Relaxed structures from a DFT study of the asymmetric 61.9° grain boundary (1 -5 5)/(-7 -1 1) (Σ17) in bcc W

They can include metastable forms and reference structures, such as a clean host or a free molecule. Learned potentials proposed many of the starting structures, and made any amorphous part.

A form of the boundary (W276), relaxed in r2SCAN:
276
Lattice="8.9633 0 -0.0005 2.2408 16.0026 0.0067 -2.2367 -1.0141 31.141" pbc="T T T"
W 3.362 0.787 0.115
W 7.843 0.787 0.115
W 1.12 2.356 0.365
W 5.602 2.356 0.365
W 3.361 3.92 0.603
W 7.843 3.92 0.603
W 1.121 5.48 0.822
W 5.603 5.48 0.822
W 3.362 7.051 1.012
W 7.844 7.051 1.012
W 5.602 8.63 1.202
W 10.084 8.63 1.202
W 3.361 10.216 1.402
W 7.843 10.216 1.402
W 5.603 11.789 1.627
W 10.084 11.789 1.627
W 3.362 13.355 1.875
W 7.843 13.355 1.875
W 5.602 14.903 2.08
W 10.084 14.903 2.08
W 1.121 0.466 2.331
W 5.603 0.466 2.331
W 3.362 2.047 2.575
W 7.843 2.047 2.575
W 1.121 3.588 2.839
W 5.603 3.588 2.839
W 3.362 5.15 3.056
W 7.844 5.15 3.056
W 1.122 6.717 3.228
W 5.603 6.717 3.228
W 3.362 8.305 3.403
W 7.844 8.305 3.403
W 5.603 9.904 3.59
W 10.085 9.904 3.59
W 3.362 11.5 3.83
W 7.844 11.5 3.83
W 5.603 13.074 4.107
W 10.084 13.074 4.107
W 3.362 0.103 4.429
W 7.844 0.103 4.429
W 3.362 14.608 4.364
W 7.843 14.608 4.364
W 1.121 1.674 4.834
W 5.602 1.674 4.834
W 3.363 3.266 5.081
W 7.844 3.266 5.081
W 1.122 4.847 5.31
W 5.604 4.847 5.31
W 3.364 6.438 5.477
W 7.845 6.438 5.477
W 1.122 8.003 5.585
W 5.604 8.003 5.585
W 3.363 9.609 5.716
W 7.845 9.609 5.716
W 5.603 11.206 5.973
W 10.085 11.206 5.973
W 3.362 12.827 6.354
W 7.843 12.827 6.354
W 3.362 0.949 6.789
W 7.844 0.949 6.789
W 5.603 14.271 6.834
W 10.084 14.272 6.834
W 1.122 2.83 7.25
W 5.603 2.83 7.25
W 3.364 4.618 7.561
W 7.846 4.618 7.561
W 1.123 6.255 7.749
W 5.605 6.255 7.749
W 3.364 7.864 7.82
W 7.845 7.864 7.82
W 1.123 9.37 7.834
W 5.604 9.37 7.834
W 3.363 10.786 8.042
W 7.845 10.785 8.042
W 1.121 0.058 8.131
W 5.603 0.058 8.131
W 5.603 12.209 8.557
W 10.084 12.209 8.557
W 3.364 2.176 8.948
W 7.845 2.176 8.948
W 3.363 13.555 9.199
W 7.845 13.555 9.199
W 1.124 4.213 9.462
W 5.605 4.213 9.462
W 5.603 15.513 9.7
W 10.085 15.513 9.7
W 3.363 6.259 9.834
W 7.845 6.259 9.834
W 1.123 8.393 10.155
W 5.604 8.393 10.155
W 1.122 1.7 10.365
W 5.604 1.7 10.365
W 3.362 10.914 10.57
W 7.844 10.914 10.57
W 3.363 3.872 10.94
W 7.845 3.872 10.94
W 1.121 13.063 11.031
W 5.603 13.063 11.031
W 1.122 6.057 11.342
W 5.604 6.057 11.342
W 3.363 15.221 11.369
W 7.845 15.221 11.369
W 3.363 8.28 11.665
W 7.844 8.28 11.665
W 3.363 1.353 11.926
W 7.845 1.353 11.926
W 1.121 10.49 12.041
W 5.603 10.49 12.041
W 1.123 3.552 12.465
W 5.604 3.552 12.465
W 3.363 12.714 12.507
W 7.844 12.715 12.507
W 3.363 5.768 12.892
W 7.845 5.768 12.892
W 5.604 14.892 12.97
W 10.086 14.892 12.97
W 1.121 7.977 13.262
W 5.603 7.977 13.262
W 1.122 1.048 13.469
W 5.604 1.048 13.469
W 3.362 10.171 13.641
W 7.844 10.171 13.641
W 3.363 3.236 13.977
W 7.845 3.236 13.977
W 1.122 12.371 14.069
W 5.604 12.371 14.069
W 1.122 5.444 14.409
W 5.604 5.444 14.409
W 3.363 14.566 14.541
W 7.844 14.566 14.541
W 3.362 7.665 14.789
W 7.844 7.665 14.789
W 3.363 0.742 15.04
W 7.845 0.742 15.04
W 1.121 9.873 15.175
W 5.603 9.873 15.175
W 1.122 2.926 15.525
W 5.604 2.926 15.525
W 3.362 12.075 15.616
W 7.844 12.075 15.616
W 3.363 5.128 15.966
W 7.844 5.128 15.966
W 1.121 14.26 16.102
W 5.603 14.26 16.102
W 1.122 7.336 16.352
W 5.603 7.336 16.352
W 1.122 0.436 16.6
W 5.603 0.436 16.6
W 3.362 9.558 16.733
W 7.844 9.558 16.733
W 3.362 2.631 17.073
W 7.844 2.631 17.073
W 1.121 11.766 17.164
W 5.602 11.766 17.164
W 1.122 4.83 17.5
W 5.604 4.83 17.5
W 3.362 13.954 17.672
W 7.844 13.954 17.672
W 3.363 7.025 17.88
W 7.844 7.025 17.88
W -1.12 0.11 18.172
W 3.362 0.11 18.172
W 1.121 9.234 18.249
W 5.603 9.234 18.249
W 1.121 2.287 18.635
W 5.603 2.287 18.635
W 3.361 11.449 18.677
W 7.843 11.449 18.677
W 3.363 4.512 19.1
W 7.844 4.512 19.1
W 1.121 13.649 19.216
W 5.602 13.649 19.216
W 1.121 6.722 19.476
W 5.603 6.722 19.476
W 1.121 -0.219 19.772
W 5.602 -0.219 19.772
W 3.362 8.944 19.799
W 7.844 8.944 19.799
W 3.363 1.939 20.11
W 7.844 1.939 20.11
W 1.121 11.13 20.201
W 5.602 11.13 20.201
W 1.122 4.088 20.571
W 5.603 4.088 20.571
W 3.362 13.302 20.777
W 7.844 13.302 20.777
W 3.361 6.609 20.986
W 7.843 6.609 20.986
W 1.121 8.743 21.307
W 5.603 8.743 21.307
W -1.119 -0.511 21.441
W 3.363 -0.511 21.441
W 3.36 10.789 21.679
W 7.842 10.789 21.679
W 1.121 1.447 21.942
W 5.602 1.447 21.943
W 1.12 12.826 22.193
W 5.602 12.826 22.193
W -1.119 2.793 22.584
W 3.363 2.793 22.584
W 3.363 14.944 23.011
W 7.844 14.944 23.011
W 1.121 4.216 23.099
W 5.603 4.216 23.1
W 3.361 5.632 23.308
W 7.843 5.632 23.308
W 1.12 7.138 23.321
W 5.602 7.138 23.321
W 3.361 8.747 23.393
W 7.843 8.747 23.392
W 1.12 10.383 23.58
W 5.602 10.383 23.581
W 3.362 12.171 23.891
W 7.844 12.171 23.891
W -1.119 0.73 24.307
W 3.363 0.73 24.307
W 1.122 14.053 24.352
W 5.603 14.053 24.352
W 1.123 2.174 24.788
W 5.604 2.174 24.788
W -1.119 3.795 25.168
W 3.362 3.795 25.168
W 1.121 5.392 25.425
W 5.603 5.392 25.425
W 3.362 6.999 25.556
W 7.843 6.999 25.556
W 1.12 8.563 25.664
W 5.602 8.563 25.664
W 3.362 10.155 25.832
W 7.843 10.155 25.832
W 1.122 11.736 26.06
W 5.603 11.736 26.06
W 3.364 13.328 26.307
W 7.845 13.328 26.307
W 1.122 14.899 26.712
W 5.604 14.899 26.713
W 1.122 0.394 26.777
W 5.604 0.394 26.777
W -1.119 1.928 27.034
W 3.363 1.928 27.034
W 1.122 3.502 27.312
W 5.604 3.502 27.312
W -1.119 5.097 27.551
W 3.363 5.097 27.551
W 1.122 6.697 27.738
W 5.603 6.697 27.738
W 3.362 8.284 27.913
W 7.844 8.284 27.913
W 1.122 9.852 28.085
W 5.604 9.852 28.085
W 3.363 11.414 28.302
W 7.844 11.414 28.302
W 1.122 12.954 28.567
W 5.604 12.954 28.567
W 3.363 14.536 28.81
W 7.844 14.536 28.81
W -1.118 0.098 29.062
W 3.363 0.098 29.062
W 1.122 1.647 29.267
W 5.604 1.647 29.267
W -1.119 3.213 29.514
W 3.363 3.213 29.514
W 1.123 4.786 29.74
W 5.604 4.786 29.74
W -1.118 6.371 29.939
W 3.363 6.371 29.939
W 1.122 7.951 30.129
W 5.604 7.951 30.129
W 3.363 9.522 30.32
W 7.844 9.522 30.32
W 1.123 11.082 30.539
W 5.605 11.082 30.539
W 3.364 12.646 30.776
W 7.846 12.646 30.776
W 1.122 14.215 31.027
W 5.604 14.215 31.027

A form of the boundary (W272), relaxed in r2SCAN:
272
Lattice="8.9633 0 -0.0005 2.2408 16.0026 -0.0115 -2.2381 -2.1421 30.7183" pbc="T T T"
W 3.361 0.788 0.119
W 7.843 0.788 0.119
W 1.12 2.356 0.346
W 5.602 2.356 0.346
W 3.361 3.925 0.589
W 7.843 3.925 0.589
W 1.121 5.493 0.814
W 5.602 5.493 0.814
W 3.362 7.057 1.021
W 7.843 7.057 1.021
W 5.603 8.626 1.212
W 10.084 8.626 1.212
W 3.362 10.198 1.411
W 7.843 10.198 1.411
W 5.603 11.777 1.63
W 10.085 11.777 1.63
W 3.363 13.354 1.862
W 7.845 13.354 1.862
W 5.603 14.922 2.114
W 10.085 14.922 2.114
W 1.122 0.468 2.318
W 5.603 0.468 2.318
W 3.362 2.034 2.559
W 7.844 2.034 2.559
W 1.121 3.618 2.796
W 5.603 3.618 2.796
W 3.362 5.158 3.055
W 7.844 5.158 3.055
W 1.121 6.719 3.264
W 5.602 6.719 3.264
W 3.362 8.288 3.434
W 7.844 8.288 3.434
W 5.603 9.877 3.61
W 10.085 9.877 3.61
W 3.363 11.475 3.81
W 7.844 11.475 3.81
W 5.604 13.07 4.061
W 10.085 13.07 4.061
W 3.363 14.645 4.352
W 7.844 14.645 4.352
W 3.363 0.176 4.615
W 7.844 0.176 4.615
W 1.121 1.674 4.653
W 5.603 1.674 4.653
W 3.362 3.248 5.059
W 7.844 3.248 5.059
W 1.121 4.833 5.302
W 5.603 4.833 5.302
W 3.362 6.415 5.52
W 7.844 6.415 5.52
W 1.121 8.003 5.679
W 5.603 8.003 5.679
W 3.362 9.567 5.781
W 7.844 9.567 5.781
W 5.604 11.183 5.934
W 10.085 11.183 5.934
W 3.363 12.778 6.212
W 7.845 12.778 6.212
W 5.603 14.386 6.613
W 10.084 14.386 6.613
W 1.12 2.502 7.016
W 5.602 2.502 7.016
W 1.121 -0.17 7.101
W 5.603 -0.17 7.101
W 3.361 4.409 7.472
W 7.843 4.409 7.472
W 1.12 6.196 7.775
W 5.602 6.196 7.775
W 3.362 7.82 7.95
W 7.844 7.82 7.95
W 1.122 9.426 8.001
W 5.604 9.426 8.001
W 3.363 10.915 8.03
W 7.845 10.915 8.03
W 5.604 12.322 8.306
W 10.086 12.322 8.306
W 3.361 1.621 8.362
W 7.842 1.621 8.362
W 3.362 13.755 8.821
W 7.844 13.755 8.821
W 1.12 3.758 9.161
W 5.602 3.758 9.161
W 5.604 15.118 9.452
W 10.085 15.118 9.452
W 3.36 5.81 9.675
W 7.842 5.81 9.675
W 1.12 1.096 9.94
W 5.602 1.096 9.941
W 1.12 7.872 10.041
W 5.602 7.872 10.041
W 3.36 10.057 10.386
W 7.842 10.057 10.386
W 3.361 3.294 10.583
W 7.842 3.294 10.583
W 1.121 12.544 10.836
W 5.603 12.544 10.836
W 1.12 5.48 11.14
W 5.601 5.48 11.14
W 3.362 14.667 11.288
W 7.844 14.667 11.288
W 3.361 7.681 11.538
W 7.843 7.681 11.538
W 3.362 0.815 11.608
W 7.844 0.815 11.608
W 1.12 9.913 11.89
W 5.602 9.913 11.89
W 1.121 2.954 12.147
W 5.603 2.954 12.147
W 3.361 12.117 12.308
W 7.843 12.117 12.308
W 3.362 5.163 12.666
W 7.843 5.163 12.666
W 5.603 14.323 12.777
W 10.085 14.323 12.777
W 1.121 7.394 13.082
W 5.603 7.394 13.082
W 1.122 0.49 13.22
W 5.603 0.49 13.22
W 3.361 9.609 13.481
W 7.843 9.609 13.481
W 3.362 2.649 13.686
W 7.844 2.649 13.686
W 1.121 11.797 13.91
W 5.603 11.797 13.91
W 1.12 4.849 14.166
W 5.602 4.849 14.166
W 3.362 13.981 14.354
W 7.844 13.981 14.354
W 3.361 7.075 14.591
W 7.843 7.075 14.591
W 3.362 0.165 14.799
W 7.843 0.165 14.799
W 1.121 9.306 15.004
W 5.602 9.306 15.004
W 1.121 2.341 15.265
W 5.603 2.341 15.265
W 3.362 11.498 15.451
W 7.843 11.498 15.451
W 3.362 4.533 15.712
W 7.843 4.533 15.712
W 1.121 13.674 15.917
W 5.602 13.674 15.917
W 1.121 6.764 16.126
W 5.603 6.764 16.126
W 1.12 -0.142 16.362
W 5.602 -0.142 16.362
W 3.362 8.99 16.55
W 7.844 8.99 16.55
W 3.362 2.042 16.807
W 7.843 2.042 16.807
W 1.121 11.189 17.031
W 5.602 11.189 17.031
W 1.121 4.229 17.236
W 5.603 4.229 17.236
W 3.361 13.349 17.496
W 7.843 13.349 17.496
W 3.362 6.445 17.635
W 7.843 6.445 17.635
W -1.12 -0.484 17.94
W 3.361 -0.484 17.94
W 1.121 8.675 18.05
W 5.603 8.675 18.05
W 1.121 1.721 18.409
W 5.603 1.721 18.409
W 3.361 10.885 18.57
W 7.843 10.885 18.57
W 3.362 3.926 18.827
W 7.844 3.926 18.827
W 1.12 13.023 19.109
W 5.602 13.023 19.109
W 1.121 6.158 19.178
W 5.603 6.158 19.178
W 1.12 -0.828 19.428
W 5.602 -0.828 19.428
W 3.363 8.358 19.577
W 7.844 8.358 19.577
W 3.362 1.294 19.88
W 7.843 1.294 19.88
W 1.122 10.545 20.133
W 5.603 10.545 20.133
W 1.122 3.782 20.331
W 5.604 3.782 20.331
W 3.362 5.966 20.676
W 7.844 5.966 20.676
W 3.362 12.742 20.776
W 7.844 12.742 20.776
W 1.122 8.029 21.041
W 5.604 8.029 21.041
W -1.121 -1.279 21.265
W 3.361 -1.279 21.265
W 3.362 10.081 21.555
W 7.844 10.081 21.555
W 1.12 0.083 21.896
W 5.602 0.083 21.896
W -1.122 1.516 22.411
W 3.36 1.516 22.411
W 1.122 12.218 22.355
W 5.603 12.218 22.355
W 1.119 2.924 22.686
W 5.601 2.924 22.686
W 3.36 4.412 22.715
W 7.842 4.412 22.715
W 1.121 6.018 22.767
W 5.602 6.018 22.767
W 3.362 7.642 22.942
W 7.844 7.642 22.942
W 1.122 9.429 23.245
W 5.603 9.429 23.245
W 3.361 14.009 23.615
W 7.843 14.009 23.615
W 3.362 11.336 23.7
W 7.844 11.336 23.7
W -1.12 -0.547 24.104
W 3.361 -0.547 24.104
W 1.119 1.061 24.505
W 5.601 1.061 24.505
W -1.121 2.656 24.783
W 3.36 2.656 24.783
W 1.12 4.271 24.936
W 5.602 4.271 24.936
W 3.361 5.836 25.038
W 7.843 5.836 25.038
W 1.12 7.424 25.197
W 5.602 7.424 25.197
W 3.361 9.006 25.415
W 7.843 9.006 25.415
W 1.12 10.591 25.657
W 5.602 10.591 25.657
W 3.361 12.164 26.063
W 7.843 12.164 26.063
W 1.12 13.663 26.102
W 5.601 13.663 26.102
W 1.12 -0.806 26.364
W 5.602 -0.806 26.364
W -1.121 0.769 26.655
W 3.36 0.769 26.655
W 1.12 2.363 26.906
W 5.601 2.363 26.906
W -1.121 3.962 27.107
W 3.361 3.962 27.107
W 1.12 5.551 27.283
W 5.602 5.551 27.283
W 3.362 7.119 27.452
W 7.843 7.119 27.452
W 1.12 8.68 27.662
W 5.602 8.68 27.662
W 3.361 10.221 27.921
W 7.843 10.221 27.921
W 1.12 11.805 28.158
W 5.602 11.805 28.158
W 3.361 13.371 28.398
W 7.843 13.371 28.398
W -1.121 -1.084 28.603
W 3.361 -1.083 28.603
W 1.12 0.485 28.855
W 5.601 0.485 28.855
W -1.121 2.062 29.087
W 3.361 2.062 29.087
W 1.121 3.641 29.306
W 5.602 3.641 29.306
W -1.12 5.213 29.505
W 3.362 5.213 29.505
W 1.121 6.781 29.695
W 5.603 6.781 29.695
W 3.362 8.345 29.902
W 7.843 8.345 29.902
W 1.121 9.914 30.127
W 5.603 9.914 30.127
W 3.362 11.483 30.371
W 7.844 11.483 30.371
W 1.121 13.051 30.597
W 5.603 13.051 30.597
